Relaxed structures from a DFT study of CH3CH(CH3)OH adsorbed on Al-terminated Al3Ti(110)

They can include metastable forms and reference structures, such as a clean host or a free molecule. Learned potentials proposed many of the starting structures, and made any amorphous part.

A slab (Al66C3H8OTi18), relaxed in rev-vdW-DF2 with the first 48 atoms held:
96
Lattice="10.842 0 0 -2.7105 12.9145 0 0 0 27.5" pbc="T T F"
Al 1.355 2.152 6
Al 4.066 2.152 6
Al 6.776 2.152 6
Al 9.487 2.152 6
Al -1.355 6.457 6
Al 1.355 6.457 6
Al 4.066 6.457 6
Al 6.776 6.457 6
Al -1.355 10.762 6
Al 1.355 10.762 6
Al 4.066 10.762 6
Al 6.776 10.762 6
Al 0 0 7.355
Ti 2.711 0 7.355
Al 5.421 0 7.355
Ti 8.132 0 7.355
Ti 0 4.305 7.355
Al 2.71 4.305 7.355
Ti 5.421 4.305 7.355
Al 8.132 4.305 7.355
Al 0 8.61 7.355
Ti 2.711 8.61 7.355
Al 5.421 8.61 7.355
Ti 8.131 8.61 7.355
Al 1.355 2.152 8.71
Al 4.066 2.152 8.71
Al 6.776 2.152 8.71
Al 9.487 2.152 8.71
Al -1.355 6.457 8.71
Al 1.355 6.457 8.71
Al 4.066 6.457 8.71
Al 6.776 6.457 8.71
Al -1.355 10.762 8.71
Al 1.355 10.762 8.71
Al 4.066 10.762 8.71
Al 6.776 10.762 8.71
Ti 0 0 10.066
Al 2.711 0 10.066
Ti 5.421 0 10.066
Al 8.132 0 10.066
Al 0 4.305 10.066
Ti 2.71 4.305 10.066
Al 5.421 4.305 10.066
Ti 8.132 4.305 10.066
Ti 0 8.61 10.066
Al 2.711 8.61 10.066
Ti 5.421 8.61 10.066
Al 8.131 8.61 10.066
Al 1.357 2.153 11.408
Al 4.067 2.155 11.412
Al 6.776 2.152 11.409
Al 9.489 2.15 11.407
Al -1.355 6.458 11.406
Al 1.353 6.458 11.383
Al 4.067 6.456 11.419
Al 6.779 6.456 11.382
Al -1.358 10.764 11.408
Al 1.356 10.763 11.409
Al 4.065 10.76 11.412
Al 6.774 10.761 11.409
Ti 2.711 0.005 12.787
Ti 8.132 -0.001 12.785
Ti 0.002 4.303 12.776
Ti 5.428 4.315 12.781
Ti 2.705 8.598 12.785
Ti 8.129 8.611 12.778
Al 8.141 4.291 12.945
Al 0 -0.001 12.96
Al 5.421 0.004 12.965
Al 2.719 4.326 12.972
Al -0.006 8.622 12.954
Al 5.412 8.584 12.985
Al 6.801 6.44 14.002
Al 1.328 6.467 14.01
Al 1.358 2.153 14.059
Al 4.071 2.165 14.065
Al 6.776 2.159 14.062
Al 9.488 2.153 14.062
Al -1.356 6.457 14.055
Al -1.356 10.763 14.064
Al 1.357 10.762 14.06
Al 4.061 10.76 14.061
Al 6.773 10.762 14.06
Al 4.046 6.459 14.171
H 4.897 5.436 16.234
O 4.15 6.072 16.174
H 2.719 8.354 16.502
H 5.293 8.555 16.454
H 6.285 7.343 17.311
C 5.335 7.897 17.336
H 1.969 6.974 17.355
C 4.138 6.963 17.365
C 2.808 7.685 17.372
H 4.201 6.278 18.226
H 5.332 8.528 18.238
H 2.731 8.293 18.285

A slab (Al66C3H8OTi18), relaxed in rev-vdW-DF2 with the first 48 atoms held:
96
Lattice="10.842 0 0 -2.7105 12.9145 0 0 0 27.5" pbc="T T F"
Al 1.355 2.152 6
Al 4.066 2.152 6
Al 6.776 2.152 6
Al 9.487 2.152 6
Al -1.355 6.457 6
Al 1.355 6.457 6
Al 4.066 6.457 6
Al 6.776 6.457 6
Al -1.355 10.762 6
Al 1.355 10.762 6
Al 4.066 10.762 6
Al 6.776 10.762 6
Al 0 0 7.355
Ti 2.711 0 7.355
Al 5.421 0 7.355
Ti 8.132 0 7.355
Ti 0 4.305 7.355
Al 2.71 4.305 7.355
Ti 5.421 4.305 7.355
Al 8.132 4.305 7.355
Al 0 8.61 7.355
Ti 2.711 8.61 7.355
Al 5.421 8.61 7.355
Ti 8.131 8.61 7.355
Al 1.355 2.152 8.71
Al 4.066 2.152 8.71
Al 6.776 2.152 8.71
Al 9.487 2.152 8.71
Al -1.355 6.457 8.71
Al 1.355 6.457 8.71
Al 4.066 6.457 8.71
Al 6.776 6.457 8.71
Al -1.355 10.762 8.71
Al 1.355 10.762 8.71
Al 4.066 10.762 8.71
Al 6.776 10.762 8.71
Ti 0 0 10.066
Al 2.711 0 10.066
Ti 5.421 0 10.066
Al 8.132 0 10.066
Al 0 4.305 10.066
Ti 2.71 4.305 10.066
Al 5.421 4.305 10.066
Ti 8.132 4.305 10.066
Ti 0 8.61 10.066
Al 2.711 8.61 10.066
Ti 5.421 8.61 10.066
Al 8.131 8.61 10.066
Al 1.353 2.15 11.408
Al 4.066 2.153 11.411
Al 6.776 2.155 11.41
Al 9.485 2.153 11.408
Al -1.353 6.459 11.388
Al 1.355 6.457 11.405
Al 4.063 6.456 11.387
Al 6.777 6.457 11.416
Al -1.356 10.762 11.41
Al 1.357 10.764 11.407
Al 4.067 10.762 11.408
Al 6.777 10.759 11.411
Ti 2.71 0 12.787
Ti 8.131 -0.001 12.785
Ti -0.002 4.304 12.779
Ti 5.414 4.316 12.783
Ti 2.712 8.611 12.776
Ti 8.138 8.6 12.785
Al 0.009 8.624 12.946
Al 5.42 0.003 12.962
Al 2.703 4.293 12.95
Al 8.123 4.332 12.976
Al 5.428 8.59 12.976
Al -2.71 12.911 12.962
Al 4.04 6.446 14.015
Al -1.329 6.478 14.015
Al 9.484 2.15 14.057
Al 1.353 2.152 14.063
Al 4.067 2.158 14.064
Al 6.773 2.157 14.058
Al 1.356 6.458 14.054
Al -1.356 10.757 14.062
Al 1.357 10.763 14.062
Al 4.067 10.764 14.06
Al 6.78 10.753 14.063
Al 6.77 6.462 14.159
O 6.786 6.492 16.161
H 5.772 4.744 16.358
H 8.198 4.233 16.501
H 7.562 6.967 16.524
C 6.412 5.345 17.026
C 7.656 4.565 17.399
H 4.743 6.443 17.854
H 7.377 3.674 17.98
H 8.335 5.173 18.021
C 5.613 5.868 18.201
H 5.253 5.025 18.809
H 6.23 6.514 18.845

A slab (Al66C3H8OTi18), relaxed in rev-vdW-DF2 with the first 48 atoms held:
96
Lattice="10.842 0 0 -2.7105 12.9145 0 0 0 27.5" pbc="T T F"
Al 1.355 2.152 6
Al 4.066 2.152 6
Al 6.776 2.152 6
Al 9.487 2.152 6
Al -1.355 6.457 6
Al 1.355 6.457 6
Al 4.066 6.457 6
Al 6.776 6.457 6
Al -1.355 10.762 6
Al 1.355 10.762 6
Al 4.066 10.762 6
Al 6.776 10.762 6
Al 0 0 7.355
Ti 2.711 0 7.355
Al 5.421 0 7.355
Ti 8.132 0 7.355
Ti 0 4.305 7.355
Al 2.71 4.305 7.355
Ti 5.421 4.305 7.355
Al 8.132 4.305 7.355
Al 0 8.61 7.355
Ti 2.711 8.61 7.355
Al 5.421 8.61 7.355
Ti 8.131 8.61 7.355
Al 1.355 2.152 8.71
Al 4.066 2.152 8.71
Al 6.776 2.152 8.71
Al 9.487 2.152 8.71
Al -1.355 6.457 8.71
Al 1.355 6.457 8.71
Al 4.066 6.457 8.71
Al 6.776 6.457 8.71
Al -1.355 10.762 8.71
Al 1.355 10.762 8.71
Al 4.066 10.762 8.71
Al 6.776 10.762 8.71
Ti 0 0 10.066
Al 2.711 0 10.066
Ti 5.421 0 10.066
Al 8.132 0 10.066
Al 0 4.305 10.066
Ti 2.71 4.305 10.066
Al 5.421 4.305 10.066
Ti 8.132 4.305 10.066
Ti 0 8.61 10.066
Al 2.711 8.61 10.066
Ti 5.421 8.61 10.066
Al 8.131 8.61 10.066
Al 1.353 2.15 11.407
Al 4.066 2.153 11.41
Al 6.776 2.155 11.411
Al 9.485 2.153 11.408
Al -1.353 6.458 11.386
Al 1.356 6.457 11.405
Al 4.064 6.456 11.389
Al 6.776 6.457 11.416
Al -1.356 10.762 11.411
Al 1.358 10.764 11.408
Al 4.067 10.762 11.408
Al 6.777 10.759 11.41
Ti 2.711 0 12.786
Ti 8.132 0.001 12.785
Ti -0.001 4.303 12.776
Ti 5.415 4.314 12.785
Ti 2.713 8.61 12.779
Ti 8.139 8.599 12.782
Al 2.702 4.291 12.946
Al 5.421 0.004 12.962
Al 8.125 4.325 12.977
Al 0.008 8.621 12.95
Al 5.43 8.583 12.976
Al -2.709 12.912 12.962
Al 4.04 6.437 14.016
Al -1.329 6.468 14.014
Al 1.354 2.152 14.062
Al 4.066 2.158 14.062
Al 6.773 2.161 14.063
Al 9.486 2.151 14.06
Al 1.355 6.456 14.054
Al -1.356 10.757 14.064
Al 1.358 10.762 14.063
Al 4.069 10.765 14.057
Al 6.78 10.757 14.058
Al 6.783 6.454 14.159
O 6.773 6.434 16.16
H 7.82 8.164 16.343
H 5.993 5.973 16.533
H 5.407 8.717 16.522
C 7.179 7.574 17.02
C 5.956 8.375 17.413
H 8.842 6.446 17.821
H 5.275 7.78 18.044
H 6.26 9.261 17.989
C 7.989 7.036 18.182
H 7.371 6.4 18.836
H 8.374 7.872 18.784

A slab (Al66C3H8OTi18), relaxed in rev-vdW-DF2 with the first 48 atoms held:
96
Lattice="10.842 0 0 -2.7105 12.9145 0 0 0 27.5" pbc="T T F"
Al 1.355 2.152 6
Al 4.066 2.152 6
Al 6.776 2.152 6
Al 9.487 2.152 6
Al -1.355 6.457 6
Al 1.355 6.457 6
Al 4.066 6.457 6
Al 6.776 6.457 6
Al -1.355 10.762 6
Al 1.355 10.762 6
Al 4.066 10.762 6
Al 6.776 10.762 6
Al 0 0 7.355
Ti 2.711 0 7.355
Al 5.421 0 7.355
Ti 8.132 0 7.355
Ti 0 4.305 7.355
Al 2.71 4.305 7.355
Ti 5.421 4.305 7.355
Al 8.132 4.305 7.355
Al 0 8.61 7.355
Ti 2.711 8.61 7.355
Al 5.421 8.61 7.355
Ti 8.131 8.61 7.355
Al 1.355 2.152 8.71
Al 4.066 2.152 8.71
Al 6.776 2.152 8.71
Al 9.487 2.152 8.71
Al -1.355 6.457 8.71
Al 1.355 6.457 8.71
Al 4.066 6.457 8.71
Al 6.776 6.457 8.71
Al -1.355 10.762 8.71
Al 1.355 10.762 8.71
Al 4.066 10.762 8.71
Al 6.776 10.762 8.71
Ti 0 0 10.066
Al 2.711 0 10.066
Ti 5.421 0 10.066
Al 8.132 0 10.066
Al 0 4.305 10.066
Ti 2.71 4.305 10.066
Al 5.421 4.305 10.066
Ti 8.132 4.305 10.066
Ti 0 8.61 10.066
Al 2.711 8.61 10.066
Ti 5.421 8.61 10.066
Al 8.131 8.61 10.066
Al 1.357 2.15 11.413
Al 4.066 2.152 11.411
Al 6.779 2.155 11.408
Al 9.489 2.152 11.409
Al -1.356 6.46 11.412
Al 1.354 6.457 11.408
Al 4.063 6.454 11.407
Al 6.777 6.457 11.41
Al -1.355 10.763 11.417
Al 1.358 10.763 11.387
Al 4.067 10.761 11.405
Al 6.775 10.76 11.383
Ti 8.134 0 12.778
Ti 0.001 4.304 12.787
Ti 5.422 4.304 12.787
Ti 2.71 8.608 12.776
Ti 8.125 8.618 12.783
Ti 0.009 12.903 12.783
Al 5.431 0.011 12.948
Al 5.414 8.594 12.948
Al 2.711 4.298 12.965
Al 8.132 4.307 12.963
Al -0.007 8.631 12.978
Al -2.702 12.892 12.971
Al 6.75 10.743 14.002
Al 1.382 10.775 14.015
Al 1.36 2.139 14.066
Al 4.066 2.144 14.064
Al 6.78 2.151 14.063
Al 9.491 2.154 14.061
Al 1.355 6.455 14.06
Al 4.064 6.455 14.062
Al 6.778 6.462 14.063
Al 9.483 6.465 14.065
Al 4.067 10.759 14.054
Al -1.366 10.757 14.159
O -1.225 10.946 16.145
H -0.645 11.704 16.371
H 7.865 10.07 16.673
H 7.526 12.534 16.695
C -2.247 10.714 17.192
C 7.959 12.035 17.575
H -1.141 9.031 17.977
H -2.142 12.709 18.037
C -1.601 9.961 18.337
H 7.154 11.868 18.306
H -0.828 10.572 18.827
H 8.481 9.706 19.09

A slab (Al66C3H8OTi18), relaxed in rev-vdW-DF2 with the first 48 atoms held:
96
Lattice="10.842 0 0 -2.7105 12.9145 0 0 0 27.5" pbc="T T F"
Al 1.355 2.152 6
Al 4.066 2.152 6
Al 6.776 2.152 6
Al 9.487 2.152 6
Al -1.355 6.457 6
Al 1.355 6.457 6
Al 4.066 6.457 6
Al 6.776 6.457 6
Al -1.355 10.762 6
Al 1.355 10.762 6
Al 4.066 10.762 6
Al 6.776 10.762 6
Al 0 0 7.355
Ti 2.711 0 7.355
Al 5.421 0 7.355
Ti 8.132 0 7.355
Ti 0 4.305 7.355
Al 2.71 4.305 7.355
Ti 5.421 4.305 7.355
Al 8.132 4.305 7.355
Al 0 8.61 7.355
Ti 2.711 8.61 7.355
Al 5.421 8.61 7.355
Ti 8.131 8.61 7.355
Al 1.355 2.152 8.71
Al 4.066 2.152 8.71
Al 6.776 2.152 8.71
Al 9.487 2.152 8.71
Al -1.355 6.457 8.71
Al 1.355 6.457 8.71
Al 4.066 6.457 8.71
Al 6.776 6.457 8.71
Al -1.355 10.762 8.71
Al 1.355 10.762 8.71
Al 4.066 10.762 8.71
Al 6.776 10.762 8.71
Ti 0 0 10.066
Al 2.711 0 10.066
Ti 5.421 0 10.066
Al 8.132 0 10.066
Al 0 4.305 10.066
Ti 2.71 4.305 10.066
Al 5.421 4.305 10.066
Ti 8.132 4.305 10.066
Ti 0 8.61 10.066
Al 2.711 8.61 10.066
Ti 5.421 8.61 10.066
Al 8.131 8.61 10.066
Al 1.358 2.151 11.411
Al 4.066 2.153 11.41
Al 6.779 2.155 11.408
Al 9.489 2.151 11.409
Al -1.357 6.46 11.413
Al 1.353 6.457 11.409
Al 4.063 6.454 11.407
Al 6.777 6.457 11.411
Al -1.355 10.766 11.422
Al 1.36 10.763 11.387
Al 4.067 10.76 11.405
Al 6.776 10.759 11.381
Ti 0.001 4.301 12.787
Ti 5.422 4.303 12.787
Ti 2.709 8.608 12.776
Ti 8.127 8.62 12.79
Ti 0.011 12.909 12.77
Ti 5.423 12.913 12.777
Al 5.43 0.008 12.949
Al -2.703 12.892 12.947
Al 2.712 4.295 12.966
Al 8.133 4.305 12.963
Al -0.006 8.629 12.998
Al 5.414 8.593 12.951
Al 6.75 10.742 14
Al 1.376 10.773 14.018
Al 1.361 2.135 14.062
Al 4.068 2.142 14.063
Al 6.78 2.149 14.063
Al 9.491 2.151 14.062
Al 1.355 6.452 14.06
Al 4.064 6.454 14.062
Al 6.779 6.46 14.064
Al 9.485 6.459 14.066
Al 4.064 10.758 14.054
Al -1.369 10.771 14.171
H -0.74 12.277 15.931
O -1.219 11.428 16.096
H 7.65 12.046 16.394
H 7.907 9.591 16.845
C -2.358 11.671 17.018
H 1.026 0.757 17.526
C 8.131 10.331 17.627
C -1.949 12.726 18.026
H -1.879 9.954 18.241
H 7.24 10.437 18.262
H -1.093 12.384 18.625
H 10.763 0.018 18.704
